Relaxed surfaces of ZnIn2SnN4 (I-42m)

Miller indices refer to the conventional cell with roughly a = 4.9 Å, c = 9.8 Å. A slab's termination, or an adsorbate's site, needn't be the most stable one. Unless it was free, the lattice is the bulk crystal's, which may come from another functional.

A (112) slab (8 In, 16 N, 4 Sn and 4 Zn atoms), relaxed in r2SCAN+rVV10 with the first 12 atoms held:
32
Lattice="5.9701 0 0 0 6.8732 0 0 0 25.6674" pbc="T T F"
Zn 2.014 0 12.128
In 4.999 1.718 12.128
Sn 2.014 3.437 12.128
In 4.999 5.155 12.128
N 2.954 1.711 12.79
N 2.954 5.162 12.79
N 0.088 0 12.866
N 0.08 3.437 12.877
Sn 0.035 0 14.938
In 3.02 1.718 14.938
Zn 0.035 3.437 14.938
In 3.02 5.155 14.938
N 1.073 5.041 5.687
N 1.166 5.127 6.775
Sn 4.007 0.022 8.885
In 1.032 1.715 9.352
In 1.034 5.215 9.548
Zn 4.081 3.439 9.672
N 4.954 1.707 9.912
N 4.943 5.185 9.902
N 2.15 0.038 10.017
N 2.111 3.451 9.991
N 0.978 1.711 15.581
N 4.105 3.441 15.594
N 0.966 5.152 15.551
N 4.061 6.859 15.634
Zn 4.211 0.397 17.514
In 1.051 1.689 17.847
Sn 4.146 3.59 17.779
In 0.96 5.2 17.791
N 2.142 3.483 18.193
N 4.974 1.81 18.432

A (110) slab (6 In, 12 N, 3 Sn and 3 Zn atoms), relaxed in r2SCAN+rVV10 with the first 8 atoms held:
24
Lattice="5.9701 0 0 -2.0136 5.6203 0 0 0 22.9385" pbc="T T F"
Zn 0 0 10.607
N 1.925 0.737 10.607
Sn 1.978 2.81 10.607
N 3.912 3.559 10.607
In 2.985 0 12.325
N 5.03 0.662 12.318
In -1.007 2.81 12.325
N 1.038 3.472 12.332
N 1.924 0.784 7.123
N 3.868 3.545 7.123
Zn 2.172 2.674 7.422
Sn -1.855 5.508 7.356
In -1.004 2.816 8.836
In 0.967 5.616 8.836
N 4.995 0.686 8.887
N 1.023 3.483 8.886
N 1.935 0.761 14.078
Zn 1.977 2.811 14.111
N 3.893 3.542 14.078
Sn -2 5.611 14.052
In -0.811 2.731 15.618
In 1.112 5.462 15.618
N 5.017 0.671 15.738
N 1.092 3.434 15.837

A (102) slab (12 In, 24 N, 6 Sn and 6 Zn atoms), relaxed in r2SCAN+rVV10:
48
Lattice="4.8601 0 0 0 13.7771 0 0 0 23.057" pbc="T T F"
N 1.122 11.99 7.132
N 1.264 1.776 7.189
N 1.104 5.134 7.192
N 1.222 8.699 7.234
In 0.187 0.001 7.331
Sn 0.153 3.391 7.445
In 0.141 6.97 7.402
Zn 0.227 10.35 7.474
In 2.408 12.074 8.821
Zn 2.406 1.716 8.926
N 3.563 3.399 8.909
In 2.408 5.202 8.943
Sn 2.402 8.655 8.911
N 3.627 10.311 8.89
N 3.6 0.093 8.953
N 3.597 6.957 8.997
N 1.148 1.708 10.593
N 1.188 8.584 10.623
Sn 4.814 0 10.651
In 4.809 3.486 10.72
N 1.173 5.245 10.717
Zn 4.833 6.937 10.71
In 4.843 10.37 10.678
N 1.216 12.14 10.695
In 2.379 1.749 12.337
Zn 2.403 12.075 12.347
N 3.603 13.767 12.34
Sn 2.384 5.235 12.406
N 3.646 6.873 12.362
In 2.413 8.642 12.379
N 3.618 10.428 12.434
N 3.578 3.527 12.464
In 4.838 0.033 14.114
N 1.133 1.836 14.148
Zn 4.836 3.52 14.131
N 1.17 5.142 14.104
Sn 4.832 10.358 14.146
N 1.167 12.056 14.06
In 4.838 6.939 14.236
N 1.197 8.702 14.167
Sn 2.583 1.845 15.612
Zn 2.657 8.663 15.583
In 2.617 5.235 15.726
In 2.571 12.043 15.655
N 3.652 10.313 15.823
N 3.534 0.101 15.865
N 3.694 3.459 15.868
N 3.552 7.023 15.925
